Relaxed structures from a DFT study of interstitial H near the interface of Al2O3 on As-terminated In0.5Ga0.5As(001)

They can include metastable forms and reference structures, such as a clean host or a free molecule. Learned potentials proposed many of the starting structures, and made any amorphous part.

A periodic cell (Al58As56Ga24H5In24O81, charge +1), relaxed in r2SCAN:
248
Lattice="11.849 0 0 0 11.7451 0 -0.5169 -0.4714 31.2563" pbc="T T T"
As 0.955 0.729 0.224
As 7.874 2.051 0.208
As 4.129 4.726 0.196
As 8.111 7.722 0.252
As 10.662 4.851 0.395
H 5.228 5.761 0.386
As 0.676 6.522 0.475
As 3.484 9.374 0.63
As 9.579 9.694 0.619
In 0.045 2.793 1.509
In 5.793 8.691 1.554
Ga 2.721 11.515 1.577
Ga 8.391 11.714 1.638
In 5.709 2.994 1.682
Ga 2.618 5.724 1.896
Ga 9.015 5.946 1.862
In 11.677 8.615 1.876
As 9.886 1.546 2.895
As 4.145 1.319 3.02
As 7.375 4.457 3.119
As 4.197 7.173 3.184
As 1.478 10.093 3.25
As 7.238 10.163 3.208
As 1.427 4.122 3.312
As 10.154 7.285 3.517
H 10.579 0.514 3.802
Ga 8.626 2.883 4.609
Ga 2.896 2.744 4.664
In 5.722 5.739 4.726
Ga 2.852 8.612 4.686
In 5.666 11.659 4.661
In 11.731 5.649 4.798
Ga 8.661 8.743 4.751
In 0.114 11.305 5.048
As 7.33 1.359 6.096
As 1.517 1.368 6.225
As 4.189 4.206 6.186
As 10.028 4.231 6.164
As 1.471 7.186 6.182
As 7.303 7.246 6.181
As 4.139 10.151 6.162
As 10.015 10.144 6.263
Ga 8.677 -0.061 7.649
In 11.66 2.799 7.648
Ga 2.808 5.702 7.626
Ga 8.68 5.753 7.621
In 5.781 2.773 7.679
In 11.682 8.616 7.685
In 5.73 8.708 7.678
Ga 2.827 11.589 7.699
As 10.074 1.332 9.106
As 1.422 4.275 9.091
As 7.341 4.298 9.117
As 4.144 7.174 9.086
As 10.042 7.182 9.124
As 1.426 10.127 9.123
As 7.346 10.19 9.109
As 4.186 1.308 9.154
Ga 8.729 2.829 10.55
In 11.669 -0.141 10.585
Ga 2.788 2.806 10.559
In 5.711 5.738 10.607
In 11.639 5.696 10.588
Ga 2.783 8.613 10.568
Ga 8.7 8.712 10.585
In 5.782 -0.139 10.662
As 1.395 1.384 12.01
As 7.386 1.415 12.049
As 1.375 7.173 12.025
As 7.312 7.231 12.027
As 4.189 10.041 12.015
As 4.132 4.24 12.076
As 10.083 4.204 12.075
As 10.084 10.161 12.065
Ga 2.799 -0.161 13.32
Ga 8.664 5.715 13.425
Ga 8.775 -0.016 13.508
Ga 2.68 5.67 13.502
In -0.18 8.654 13.534
In -0.159 2.784 13.629
In 5.802 2.845 13.583
In 5.759 8.635 13.63
As 4.142 1.245 14.796
As 1.432 10.254 14.832
As 9.975 7.143 14.888
As 7.421 10.276 14.904
As 4.01 7.109 14.951
As 7.324 4.426 15.07
As 10.135 1.337 15.167
As 1.394 4.251 15.152
Ga 8.788 8.785 16.33
Ga 2.852 8.858 16.285
In 5.626 -0.2 16.381
Ga 2.785 2.521 16.416
Ga 8.703 2.934 16.479
In 11.531 5.786 16.496
In -0.084 -0.235 16.64
In 5.521 5.717 16.598
As 0.761 7.973 17.512
As 6.586 7.975 17.509
H 8.421 0.326 17.733
As 2.132 0.583 17.791
As 7.317 1.367 17.765
As 4.562 3.506 17.762
As 10.647 9.461 17.945
As 4.669 9.602 17.869
As 9.982 4.51 18.237
H 1.092 7.685 18.962
Al 3.001 3.964 19.433
O 9.602 -0.239 19.729
O 1.398 4.674 19.738
O 6.87 5.902 19.813
Al -0.172 3.753 19.852
Al 6.914 7.853 19.903
O -0.006 1.966 19.953
Al 8.625 5.716 19.96
Al 1.572 1.067 20.08
Al 7.461 1.756 20.191
O 6.935 9.626 20.177
O 4.517 0.37 20.301
O 8.767 7.49 20.39
Al 10.399 1.055 20.486
O 9.133 2.342 20.507
Al 8.327 10.677 20.508
O 3.813 5.174 20.551
Al 5.621 10.835 20.609
Al 4.498 1.982 20.748
O 2.736 2.514 20.657
O 6.095 2.813 20.696
O 7.124 0.177 20.945
Al 5.468 5.757 20.868
Al 2.121 5.854 21.03
O 5.449 7.525 21.077
O 1.143 -0.109 21.279
O 2.626 7.53 21.398
O 11.141 3.873 21.577
O 8.736 4.966 21.588
O 0.377 6.402 21.586
Al 9.845 8.251 21.645
O -0.308 8.905 21.836
O 9.125 9.875 21.869
Al 9.333 3.332 22.001
Al 4.136 8.329 21.996
O 4.727 10.046 21.998
O 10.495 0.743 22.265
Al 6.176 3.342 22.45
O 6.236 5.142 22.398
Al 1.074 7.861 22.383
Al 0.653 10.411 22.362
O 4.413 2.665 22.489
O 1.977 4.77 22.487
O 7.79 2.558 22.627
Al 0.177 5.001 22.614
Al 2.702 3.2 22.71
Al 7.924 5.91 22.903
O 9.29 7.169 22.976
O 1.93 9.403 23.029
Al 9.738 10.857 23.203
Al 11.405 1.848 23.323
O 1.235 2.42 23.292
Al 4.79 10.983 23.561
O 5.888 0.75 23.733
O 10.094 3.003 23.66
O 4.1 7.725 23.703
O 11.412 10.74 23.81
O 8.471 0.024 23.996
Al 7.473 1.481 23.993
O 3.529 0.519 24.098
O 1.231 7.295 24.083
O 7.092 7.068 24.215
O 6.114 3.158 24.302
O 11.439 5.174 24.303
Al 4.63 1.948 24.408
O 8.312 4.863 24.366
O 6.131 10.008 24.352
Al 2.581 8.567 24.549
O 9.06 9.441 24.521
O 3.215 3.303 24.597
Al 8.812 7.72 24.611
Al 5.395 7.193 24.765
O 3.763 9.972 24.836
Al 9.953 4.301 24.88
Al 7.714 10.448 24.942
O -0.049 1.414 25.011
Al 6.678 4.64 25.085
Al 1.521 2.4 25.188
O 5.114 5.488 25.249
Al 0.822 6.066 25.311
Al -0.133 -0.279 25.387
Al 3.015 -0.293 25.651
O 7.902 1.668 25.786
Al 3.605 4.617 25.782
O 2.486 5.906 25.93
O 1.351 10.746 25.933
O 9.568 6.965 25.951
Al 5.315 9.853 25.971
O 4.936 1.97 26.239
O 0.979 3.702 26.218
O 2.448 1.307 26.263
O 5.327 8.094 26.302
O 2.235 8.441 26.311
O 9.86 3.46 26.429
O 10.313 0.029 26.47
Al 9.535 1.665 26.57
O 7.106 10.26 26.581
Al 6.554 2.335 26.727
O 6.818 4.098 26.733
O 0.305 6.691 26.905
O 4.409 11.113 26.863
Al 10.597 7.539 27.224
O 11.147 9.238 27.256
Al 1.139 9.553 27.331
O 3.514 3.854 27.429
Al 3.5 2.036 27.504
Al 2.157 6.985 27.456
Al 1.099 3.654 27.958
Al 5.213 7.618 28.032
Al 10.619 10.812 27.974
O 3.838 6.529 28.24
Al 7.681 10.021 28.244
O 9.375 1.931 28.347
Al 9.69 3.708 28.27
Al 6.754 4.839 28.33
O 6.892 2.03 28.399
O 6.592 6.575 28.413
O 8.386 8.467 28.38
O 0.455 11.122 28.376
O 1.844 2.129 28.599
Al 4.747 11.218 28.624
O 11.348 4.104 28.667
O 1.69 5.279 28.694
O 1.775 8.439 28.653
O 9.046 11.113 28.712
O 8.462 4.903 28.752
O 10.337 6.757 28.82
O 4.709 9.157 28.774
O 4.44 1.336 28.878
Al 3.614 4.889 28.95
O 6.543 11.185 28.995
Al 8.435 6.851 29.071
Al 7.999 0.814 29.163
O 5.416 4.097 29.204
O 2.972 11.033 29.171
Al 1.553 0.458 29.322
Al -0.079 5.737 29.311
Al 3.063 9.271 29.567
Al 5.656 2.351 29.661
H 9.493 9.409 30.446

A periodic cell (Al58As56Ga24H5In24O81, net moment 1 μB), relaxed in r2SCAN:
248
Lattice="11.849 0 0 0 11.7451 0 -0.5169 -0.4714 31.2563" pbc="T T T"
As 4.062 4.766 0.144
As 1.016 0.699 0.257
As 8.157 7.634 0.281
As 8.463 1.817 0.387
As 10.7 4.863 0.372
H 5.271 5.657 0.371
As 0.712 6.54 0.467
As 3.537 9.361 0.617
As 9.666 9.563 0.647
In 5.992 2.744 1.294
In 0.384 2.948 1.271
In 5.851 8.665 1.537
Ga 2.808 11.487 1.634
Ga 8.633 11.564 1.747
Ga 2.679 5.777 1.882
Ga 9.046 5.856 1.92
In 11.76 8.584 1.915
H 10.736 2.062 2.529
As 4.29 1.343 2.923
As 7.404 4.276 3.028
As 4.255 7.181 3.194
As 7.296 10.095 3.234
As 1.516 4.139 3.307
As 1.499 10.111 3.291
As 9.988 1.101 3.45
As 10.193 7.248 3.525
Ga 2.987 2.703 4.612
In 5.798 5.641 4.633
In 5.701 11.638 4.615
Ga 8.642 2.812 4.67
Ga 2.877 8.613 4.691
In 11.753 5.606 4.796
Ga 8.699 8.697 4.79
In -0.055 11.511 4.832
As 7.321 1.307 6.139
As 1.565 1.317 6.154
As 4.237 4.185 6.156
As 10.058 4.193 6.183
As 1.503 7.152 6.17
As 7.329 7.163 6.156
As 4.186 10.135 6.151
As 10.089 10.121 6.243
In -0.118 2.743 7.605
Ga 2.846 5.671 7.6
Ga 8.714 5.724 7.624
In 5.768 8.657 7.637
Ga 8.717 11.618 7.631
In 5.783 2.747 7.686
In 11.715 8.599 7.655
Ga 2.843 11.568 7.656
As 10.109 1.303 9.078
As 1.454 4.244 9.074
As 7.366 4.266 9.115
As 4.172 7.149 9.072
As 10.077 7.164 9.117
As 1.456 10.104 9.105
As 7.369 10.141 9.097
As 4.188 1.277 9.152
Ga 8.761 2.794 10.529
Ga 2.807 8.592 10.548
Ga 2.805 2.781 10.554
In 5.734 5.711 10.592
In 11.665 5.665 10.565
Ga 8.725 8.681 10.574
In -0.157 11.577 10.561
In 5.803 11.574 10.632
As 1.406 1.361 12.005
As 7.404 1.386 12.032
As 1.394 7.149 12.011
As 7.33 7.207 12.021
As 4.207 10.023 12.006
As 4.147 4.222 12.07
As 10.102 4.181 12.064
As 10.104 10.143 12.055
Ga 2.813 -0.18 13.31
Ga 8.681 5.692 13.413
Ga 8.79 -0.037 13.495
Ga 2.694 5.652 13.494
In -0.163 8.632 13.516
In -0.148 2.763 13.621
In 5.818 2.82 13.564
In 5.773 8.616 13.615
As 4.151 1.232 14.792
As 1.44 10.237 14.824
As 4.02 7.095 14.946
As 9.986 7.128 14.878
As 7.433 10.259 14.896
As 7.331 4.408 15.06
As 10.139 1.326 15.165
As 1.4 4.234 15.15
Ga 2.86 8.844 16.276
Ga 8.8 8.77 16.323
In 5.637 -0.216 16.368
Ga 2.79 2.506 16.414
Ga 8.704 2.924 16.475
In 11.534 5.773 16.493
In -0.078 -0.249 16.629
In 5.532 5.705 16.592
As 0.766 7.962 17.509
As 6.591 7.969 17.509
H 8.418 0.326 17.745
As 2.126 0.576 17.798
As 7.312 1.364 17.764
As 4.555 3.504 17.77
As 10.652 9.451 17.94
As 4.67 9.594 17.862
As 9.964 4.524 18.244
H 1.094 7.675 18.961
Al 2.984 3.975 19.43
O 9.591 -0.23 19.735
O 1.382 4.685 19.734
O 6.859 5.915 19.823
Al -0.191 3.766 19.852
Al 6.9 7.866 19.906
O -0.026 1.98 19.95
Al 8.613 5.731 19.979
Al 1.551 1.079 20.081
Al 7.442 1.765 20.188
O 6.921 9.64 20.181
O 4.506 0.385 20.308
O 8.751 7.508 20.401
Al 10.38 1.07 20.492
O 9.109 2.354 20.516
O 3.796 5.192 20.543
Al 8.313 10.692 20.514
O 2.718 2.526 20.647
Al 5.609 10.85 20.62
Al 4.481 2.001 20.744
O 6.085 2.825 20.699
Al 5.451 5.772 20.869
O 7.11 0.19 20.951
Al 2.104 5.873 21.021
O 5.431 7.541 21.075
O 1.114 -0.089 21.286
O 2.611 7.551 21.391
O 11.12 3.886 21.577
O 8.717 4.984 21.611
O 0.359 6.421 21.569
Al 9.821 8.274 21.66
O -0.332 8.922 21.834
O 9.102 9.901 21.885
Al 9.305 3.342 22.012
Al 4.121 8.344 21.999
O 4.711 10.063 22.006
O 10.472 0.766 22.271
O 6.21 5.157 22.398
Al 1.055 7.881 22.37
Al 0.618 10.43 22.369
O 4.394 2.691 22.481
Al 6.156 3.356 22.454
O 1.96 4.797 22.482
Al 0.155 5.023 22.605
O 7.769 2.574 22.652
Al 2.692 3.23 22.716
Al 7.892 5.928 22.926
O 9.268 7.192 22.988
O 1.903 9.424 23.025
Al 9.696 10.888 23.228
Al 11.389 1.875 23.318
O 1.217 2.457 23.282
Al 4.765 11.007 23.57
O 10.073 3.023 23.665
O 4.08 7.736 23.703
O 5.857 0.772 23.752
O 11.377 10.754 23.818
O 8.448 0.081 24.034
Al 7.422 1.529 24.047
O 3.504 0.548 24.106
O 1.213 7.307 24.062
O 7.064 7.112 24.192
O 6.094 3.163 24.303
O 11.401 5.203 24.286
Al 4.611 1.97 24.443
O 8.276 4.881 24.395
O 6.108 10.044 24.363
Al 2.556 8.583 24.545
O 9.019 9.486 24.524
O 3.204 3.33 24.6
Al 8.769 7.764 24.611
Al 5.376 7.197 24.765
O 3.733 9.994 24.833
Al 9.93 4.315 24.884
O -0.05 1.429 24.992
Al 7.68 10.496 24.97
Al 6.662 4.604 25.139
Al 1.496 2.429 25.177
O 5.116 5.492 25.276
Al 0.802 6.077 25.29
Al -0.16 -0.252 25.39
Al 2.986 -0.268 25.654
Al 3.581 4.645 25.795
O 7.816 1.656 25.874
O 2.468 5.941 25.905
O 1.323 10.781 25.941
O 9.506 7.012 25.961
Al 5.285 9.871 25.977
O 0.939 3.747 26.181
O 2.422 1.342 26.255
O 4.913 2.022 26.282
O 5.304 8.112 26.287
O 2.197 8.473 26.301
O 9.82 3.466 26.426
O 10.288 0.068 26.469
Al 9.471 1.678 26.604
O 7.066 10.277 26.601
O 6.808 4.074 26.784
Al 6.51 2.317 26.897
O 0.269 6.73 26.854
O 4.386 11.15 26.853
Al 10.574 7.564 27.208
O 11.114 9.268 27.241
Al 1.105 9.583 27.331
O 3.413 3.893 27.441
Al 2.112 7.015 27.443
Al 3.439 2.077 27.513
Al 1.081 3.708 27.926
Al 5.191 7.646 28.019
Al 10.577 10.833 27.969
O 3.799 6.581 28.206
Al 9.658 3.734 28.277
Al 7.635 10.06 28.272
O 9.317 1.968 28.36
Al 6.723 4.87 28.355
O 6.569 6.606 28.403
O 8.334 8.507 28.429
O 0.411 11.145 28.38
O 6.829 2.098 28.61
O 1.776 2.155 28.585
O 11.323 4.136 28.642
O 1.74 8.471 28.646
Al 4.711 11.261 28.621
O 1.631 5.358 28.652
O 4.688 9.191 28.744
O 9.011 11.138 28.697
O 8.437 4.936 28.763
O 10.316 6.79 28.806
O 4.376 1.372 28.866
Al 3.559 4.97 28.966
O 6.498 11.232 29.015
Al 8.411 6.879 29.081
O 2.937 11.049 29.149
O 5.328 4.184 29.162
Al 1.521 0.475 29.314
Al 7.986 0.83 29.273
Al -0.117 5.762 29.324
Al 3.047 9.287 29.555
Al 5.464 2.465 29.762
H 9.516 9.37 30.471

A periodic cell (Al58As56Ga24H5In24O81, charge +1), relaxed in r2SCAN:
248
Lattice="11.849 0 0 0 11.7451 0 -0.5169 -0.4714 31.2563" pbc="T T T"
As 0.913 0.634 0.172
As 7.948 2.022 0.234
As 4.163 4.713 0.198
As 8.098 7.732 0.26
As 10.612 4.909 0.402
H 5.278 5.73 0.382
As 0.682 6.501 0.483
As 3.453 9.377 0.643
As 9.586 9.685 0.645
In 11.363 2.539 1.193
In 5.779 8.729 1.554
In 5.733 2.951 1.693
Ga 2.635 11.476 1.657
Ga 2.677 5.796 1.845
Ga 8.479 11.703 1.766
Ga 8.964 5.966 1.899
In 11.696 8.616 1.875
H 0.832 3.3 2.662
As 4.099 1.329 3.028
As 10.026 1.34 3.146
As 7.38 4.425 3.132
As 4.196 7.218 3.203
As 7.216 10.163 3.234
As 1.382 10.128 3.325
As 1.59 4.329 3.498
As 10.124 7.321 3.517
Ga 8.663 2.84 4.602
In 5.72 5.736 4.72
Ga 2.808 8.653 4.705
In 11.599 11.621 4.701
In 5.64 11.673 4.669
Ga 2.921 2.712 4.779
Ga 8.641 8.771 4.796
In 11.641 5.721 4.882
As 7.316 1.365 6.1
As 1.423 1.304 6.154
As 4.21 4.223 6.226
As 10.002 4.211 6.196
As 1.463 7.208 6.21
As 7.289 7.241 6.188
As 4.123 10.157 6.171
As 10.038 10.193 6.227
Ga 8.668 -0.08 7.632
In 11.68 2.783 7.643
Ga 2.796 5.71 7.648
Ga 8.663 5.758 7.639
In 5.79 2.768 7.709
In 5.719 8.711 7.682
In 11.666 8.678 7.664
Ga 2.762 11.588 7.661
As 4.144 1.303 9.127
As 10.059 1.334 9.093
As 1.411 4.276 9.098
As 7.337 4.303 9.14
As 4.134 7.184 9.098
As 10.041 7.207 9.106
As 1.41 10.14 9.135
As 7.334 10.193 9.111
In 5.753 -0.132 10.643
In 11.648 -0.128 10.587
Ga 2.78 2.805 10.559
Ga 8.73 2.824 10.555
In 5.698 5.743 10.618
In 11.621 5.71 10.577
Ga 2.768 8.622 10.573
Ga 8.69 8.713 10.582
As 1.385 1.386 12.013
As 7.369 1.411 12.04
As 1.363 7.173 12.025
As 7.306 7.233 12.03
As 4.179 10.045 12.017
As 4.122 4.238 12.08
As 10.079 4.209 12.075
As 10.074 10.161 12.065
Ga 2.789 -0.16 13.322
Ga 8.658 5.714 13.426
Ga 8.759 -0.019 13.503
Ga 2.67 5.671 13.503
In -0.19 8.655 13.535
In -0.163 2.79 13.631
In 5.797 2.842 13.583
In 5.751 8.639 13.63
As 4.137 1.243 14.798
As 1.426 10.251 14.836
As 9.969 7.14 14.891
As 7.414 10.274 14.908
As 4.004 7.109 14.952
As 7.32 4.422 15.071
As 10.127 1.335 15.159
As 1.39 4.251 15.158
Ga 8.783 8.781 16.332
Ga 2.846 8.855 16.291
In 5.619 -0.204 16.384
Ga 2.783 2.52 16.418
Ga 8.7 2.927 16.476
In 11.526 5.784 16.5
In -0.091 -0.236 16.637
In 5.515 5.713 16.597
As 0.757 7.97 17.517
As 6.583 7.968 17.514
H 8.421 0.319 17.731
As 2.127 0.58 17.79
As 7.317 1.36 17.765
As 4.565 3.499 17.763
As 10.643 9.459 17.945
As 4.669 9.596 17.876
As 9.985 4.497 18.241
H 1.084 7.68 18.969
Al 3.005 3.948 19.437
O 9.6 -0.25 19.734
O 1.403 4.658 19.745
O 6.875 5.885 19.818
Al -0.168 3.738 19.855
Al 6.917 7.836 19.906
O -0.003 1.952 19.96
Al 8.63 5.699 19.964
Al 1.575 1.052 20.083
Al 7.464 1.739 20.19
O 6.938 9.608 20.183
O 4.513 0.353 20.309
O 8.771 7.474 20.394
Al 10.4 1.042 20.488
O 9.134 2.327 20.512
Al 8.327 10.662 20.511
O 3.818 5.155 20.558
Al 5.619 10.816 20.606
O 2.74 2.499 20.667
O 6.099 2.796 20.702
Al 4.502 1.965 20.754
O 7.122 0.161 20.944
Al 5.473 5.738 20.872
Al 2.127 5.835 21.036
O 5.454 7.506 21.082
O 1.147 -0.125 21.281
O 2.632 7.511 21.404
O 11.145 3.856 21.583
O 8.741 4.949 21.593
O 0.383 6.384 21.593
Al 9.849 8.236 21.649
O -0.303 8.886 21.839
O 9.13 9.86 21.871
Al 9.337 3.315 22.006
Al 4.143 8.31 22.001
O 4.731 10.028 22.002
O 10.497 0.73 22.269
O 6.241 5.125 22.404
Al 1.079 7.843 22.387
Al 0.66 10.392 22.362
O 4.419 2.646 22.497
Al 6.182 3.324 22.456
O 1.982 4.751 22.495
O 7.796 2.541 22.635
Al 0.183 4.982 22.62
Al 2.707 3.179 22.712
Al 7.928 5.893 22.908
O 9.293 7.151 22.98
O 1.936 9.385 23.031
Al 9.745 10.846 23.2
Al 11.412 1.832 23.329
O 1.243 2.399 23.301
Al 4.799 10.965 23.564
O 5.896 0.732 23.742
O 10.1 2.988 23.666
O 4.106 7.707 23.709
O 11.418 10.725 23.807
O 8.477 0.006 23.999
Al 7.48 1.463 23.999
O 3.536 0.502 24.105
O 1.236 7.281 24.09
O 7.097 7.048 24.225
O 6.12 3.14 24.309
O -0.402 5.156 24.31
Al 4.638 1.93 24.416
O 8.317 4.845 24.371
O 6.14 9.989 24.355
O 9.069 9.421 24.527
O 3.222 3.281 24.607
Al 8.819 7.7 24.616
Al 2.588 8.552 24.551
Al 5.4 7.175 24.774
O 3.774 9.954 24.841
Al 9.959 4.286 24.883
Al 7.723 10.428 24.944
O -0.043 1.397 25.019
Al 6.684 4.621 25.092
Al 1.53 2.378 25.197
O 5.12 5.469 25.26
Al 0.828 6.052 25.316
Al -0.125 -0.299 25.385
Al 3.024 -0.313 25.655
O 7.912 1.65 25.792
Al 3.611 4.596 25.79
O 2.489 5.883 25.937
O 1.361 10.72 25.919
O 9.578 6.938 25.953
Al 5.324 9.835 25.974
O 0.986 3.676 26.231
O 2.457 1.284 26.276
O 4.947 1.95 26.25
O 5.334 8.077 26.311
O 2.245 8.419 26.313
O 9.868 3.442 26.432
O 10.316 0.005 26.464
Al 9.547 1.644 26.571
O 7.114 10.241 26.583
Al 6.566 2.314 26.737
O 6.828 4.078 26.741
O 0.311 6.669 26.914
O 4.417 11.091 26.872
Al 10.601 7.517 27.228
O 11.154 9.214 27.252
Al 1.145 9.531 27.323
O 3.523 3.834 27.439
Al 3.515 2.014 27.516
Al 2.165 6.966 27.459
Al 1.107 3.631 27.968
Al 5.218 7.603 28.042
Al 10.626 10.787 27.965
O 3.844 6.51 28.246
Al 7.692 9.998 28.245
Al 9.698 3.69 28.265
Al 6.763 4.824 28.335
O 0.467 11.103 28.345
O 9.393 1.91 28.35
O 6.911 2.004 28.409
O 6.598 6.559 28.424
O 8.4 8.445 28.378
O 1.855 2.109 28.612
Al 4.757 11.195 28.633
O 11.354 4.081 28.683
O 1.697 5.258 28.703
O 1.779 8.422 28.654
O 9.057 11.088 28.709
O 8.472 4.886 28.755
O 10.347 6.738 28.828
O 4.708 9.137 28.789
O 4.459 1.317 28.893
Al 3.624 4.87 28.956
O 6.553 11.157 29.002
Al 8.444 6.835 29.082
Al 8.012 0.783 29.175
O 5.432 4.074 29.211
O 2.977 11.02 29.176
Al 1.553 0.432 29.305
Al -0.068 5.719 29.31
Al 3.06 9.258 29.576
Al 5.683 2.332 29.673
H 9.464 9.44 30.469

A periodic cell (Al58As56Ga24H5In24O81, net moment 1 μB), relaxed in r2SCAN:
248
Lattice="11.849 0 0 0 11.7451 0 -0.5169 -0.4714 31.2563" pbc="T T T"
As 7.925 2.25 0.166
As 4.156 4.735 0.214
As 8.023 7.394 0.202
As 1.396 1.154 0.38
As 10.703 4.855 0.414
H 5.29 5.74 0.353
As 9.407 9.43 0.385
As 0.706 6.556 0.518
As 3.564 9.356 0.637
H 10.07 0.075 0.695
In 5.94 8.729 1.509
Ga 8.839 0.357 1.671
In 5.748 2.958 1.681
Ga 2.789 11.404 1.721
In 11.771 2.905 1.775
In 11.496 8.638 1.824
Ga 2.69 5.816 1.894
Ga 8.991 5.836 1.893
As 7.504 10.314 3.015
As 4.18 1.322 3.066
As 7.388 4.397 3.188
As 4.258 7.281 3.182
As 1.32 10.116 3.244
As 10.138 1.587 3.352
As 1.54 4.223 3.357
As 10.118 7.241 3.523
Ga 2.829 8.702 4.649
In 5.837 11.65 4.566
Ga 2.913 2.753 4.72
In 5.75 5.793 4.718
Ga 8.705 8.823 4.711
In 11.658 11.669 4.714
Ga 8.71 2.966 4.762
In -0.079 5.707 4.817
As 7.359 1.388 6.131
As 4.198 10.219 6.085
As 1.479 1.343 6.164
As 4.223 4.255 6.191
As 1.508 7.255 6.184
As 7.337 7.315 6.157
As 10.081 10.217 6.207
As 10.084 4.346 6.269
Ga 2.845 -0.112 7.622
Ga 8.716 -0.06 7.629
In 11.718 2.816 7.641
Ga 2.834 5.748 7.617
In 11.708 8.711 7.635
In 5.739 8.754 7.635
In 5.802 2.811 7.682
Ga 8.711 5.864 7.651
As 4.186 1.345 9.132
As 10.099 1.362 9.094
As 1.452 4.315 9.092
As 7.371 4.349 9.11
As 4.173 7.222 9.078
As 10.087 7.281 9.132
As 1.472 10.177 9.098
As 7.36 10.218 9.101
Ga 8.756 2.863 10.531
Ga 2.804 8.656 10.55
In -0.146 -0.103 10.56
In 5.794 -0.097 10.629
Ga 2.812 2.844 10.552
In 11.656 5.743 10.565
In 5.734 5.775 10.592
Ga 8.72 8.765 10.587
As 1.418 1.419 12.007
As 7.403 1.448 12.035
As 1.397 7.209 12.016
As 7.336 7.264 12.024
As 4.212 10.081 12.006
As 10.105 4.245 12.064
As 4.155 4.28 12.074
As 10.114 10.209 12.064
Ga 2.818 -0.13 13.312
Ga 8.682 5.745 13.418
Ga 8.793 0.02 13.496
Ga 2.697 5.706 13.493
In -0.162 8.682 13.523
In -0.143 2.819 13.615
In 5.82 2.873 13.569
In 5.776 8.668 13.613
As 4.162 1.272 14.795
As 1.455 10.277 14.83
As 4.029 7.142 14.948
As 9.995 7.168 14.888
As 7.443 10.301 14.898
As 1.412 4.278 15.149
As 7.342 4.449 15.068
As 10.151 1.37 15.161
Ga 8.809 8.81 16.328
Ga 2.87 8.881 16.288
In 5.648 -0.181 16.371
Ga 2.8 2.546 16.41
Ga 8.717 2.955 16.475
In 11.545 5.804 16.497
In -0.07 -0.212 16.624
In 5.535 5.739 16.588
As 0.779 7.992 17.514
As 6.605 7.991 17.513
H 8.439 0.346 17.735
As 2.139 0.608 17.79
As 7.333 1.385 17.763
As 4.573 3.528 17.765
As 10.668 9.485 17.945
As 4.696 9.625 17.875
As 9.991 4.516 18.239
H 1.109 7.707 18.966
Al 2.998 3.95 19.432
O 9.59 -0.259 19.744
O 1.394 4.659 19.74
O 6.869 5.889 19.815
Al -0.176 3.736 19.853
Al 6.912 7.837 19.907
O -0.013 1.948 19.966
Al 8.626 5.702 19.963
Al 1.568 1.052 20.085
Al 7.458 1.741 20.191
O 6.931 9.604 20.203
O 4.496 0.352 20.318
O 8.768 7.475 20.394
Al 10.394 1.032 20.499
O 9.132 2.321 20.516
Al 8.316 10.661 20.527
O 3.807 5.16 20.558
Al 5.604 10.813 20.604
O 2.729 2.503 20.662
O 6.087 2.794 20.699
Al 4.488 1.966 20.755
O 7.107 0.163 20.939
Al 5.464 5.738 20.867
Al 2.114 5.839 21.031
O 5.442 7.505 21.077
O 1.142 -0.128 21.284
O 2.619 7.517 21.399
O 11.131 3.865 21.575
O 8.729 4.949 21.592
O 0.369 6.391 21.585
Al 9.841 8.233 21.652
O -0.315 8.892 21.844
O 9.118 9.854 21.883
Al 9.328 3.317 22.005
Al 4.132 8.308 22
O 4.718 10.025 22.006
O 10.497 0.709 22.277
O 6.23 5.123 22.397
Al 1.069 7.847 22.386
Al 0.646 10.398 22.373
O 4.402 2.65 22.492
Al 6.17 3.322 22.452
O 1.965 4.756 22.488
O 7.786 2.537 22.629
Al 0.166 4.989 22.614
Al 2.692 3.186 22.714
Al 7.918 5.891 22.91
O 9.285 7.151 22.982
O 1.919 9.386 23.043
Al 9.73 10.82 23.228
Al 11.399 1.82 23.334
O 1.225 2.402 23.295
Al 4.778 10.961 23.57
O 5.874 0.731 23.725
O 10.091 2.98 23.66
O 4.094 7.704 23.704
O 11.409 10.711 23.834
O 8.459 -0.004 24.001
Al 7.461 1.454 23.99
O 3.516 0.496 24.106
O 1.229 7.269 24.078
O 7.086 7.052 24.212
O 6.106 3.133 24.297
O 11.425 5.156 24.3
Al 4.617 1.928 24.407
O 8.304 4.839 24.369
O 6.121 9.999 24.371
O 9.05 9.422 24.536
O 3.205 3.287 24.596
Al 8.806 7.698 24.62
Al 2.575 8.538 24.56
Al 5.389 7.168 24.765
O 3.746 9.952 24.85
Al 9.947 4.272 24.888
O -0.049 1.383 25.017
Al 7.704 10.429 24.97
Al 6.671 4.606 25.091
Al 1.513 2.384 25.191
O 5.111 5.462 25.247
Al 0.815 6.042 25.309
Al -0.143 -0.304 25.413
Al 3.006 -0.311 25.669
O 7.887 1.63 25.783
Al 3.598 4.599 25.787
O 2.48 5.889 25.925
O 9.567 6.937 25.95
Al 5.305 9.832 25.989
O 1.334 10.745 26.005
O 4.921 1.955 26.236
O 0.962 3.693 26.207
O 2.444 1.295 26.265
O 5.306 8.072 26.291
O 2.216 8.419 26.32
O 9.853 3.416 26.428
O 10.305 -0.003 26.493
Al 9.51 1.627 26.588
O 7.094 10.236 26.607
Al 6.542 2.293 26.73
O 6.811 4.05 26.727
O 0.297 6.682 26.884
O 4.407 11.107 26.868
Al 10.588 7.502 27.238
O 11.137 9.213 27.287
O 3.485 3.839 27.43
Al 1.124 9.512 27.357
Al 3.498 2.024 27.509
Al 2.131 6.95 27.47
Al 1.091 3.65 27.949
Al 5.199 7.584 28.018
Al 10.586 10.779 28.009
O 3.818 6.506 28.24
Al 9.684 3.663 28.276
Al 6.742 4.799 28.321
O 6.574 6.528 28.338
Al 7.661 9.973 28.285
O 9.358 1.892 28.356
O 6.867 1.972 28.39
O 8.352 8.405 28.351
O 0.396 11.107 28.487
O 1.828 2.113 28.582
Al 4.74 11.205 28.633
O 11.342 4.061 28.675
O 8.453 4.855 28.724
O 1.666 5.268 28.694
O 1.767 8.415 28.67
O 9.018 11.074 28.743
O 10.326 6.697 28.818
O 4.697 9.129 28.752
O 4.425 1.322 28.894
Al 3.607 4.87 28.966
O 6.52 11.147 29.027
Al 8.412 6.788 29.058
O 2.953 11.008 29.146
Al 7.965 0.776 29.209
O 5.394 4.071 29.177
Al 1.565 0.45 29.295
Al -0.11 5.68 29.386
Al 3.065 9.247 29.573
Al 5.658 2.345 29.676
H 9.718 8.783 30.371
